Relaxed crystal structures

La4Cu4O4Se3S (P4mm), relaxed in r2SCAN:
{"group": "P4mm", "cell": {"a": 5.716, "c": 8.737}, "sites": [["La", "1a", 0, 0, 0.0003], ["La", "1b", 0.5, 0.5, 0.0016], ["La", "2c", 0.5, 0, 0.2855], ["Cu", "4d", 0.2643, 0.2643, 0.6342], ["O", "4d", 0.2501, 0.2501, 0.1433], ["Se", "1a", 0, 0, 0.4804], ["Se", "2c", 0.5, 0, 0.806], ["S", "1b", 0.5, 0.5, 0.4734]]}

Sr2Zn2O2SeS (P3m1), relaxed in r2SCAN:
{"group": "P3m1", "cell": {"a": 3.968, "c": 11.684}, "sites": [["Zn", "1a", 0, 0, 0], ["S", "1c", "2/3", "1/3", 0.0699], ["Sr", "1b", "1/3", "2/3", 0.2643], ["O", "1a", 0, 0, 0.3274], ["Zn", "1a", 0, 0, 0.489], ["Se", "1b", "1/3", "2/3", 0.5714], ["Sr", "1c", "2/3", "1/3", 0.7757], ["O", "1a", 0, 0, 0.8387]]}
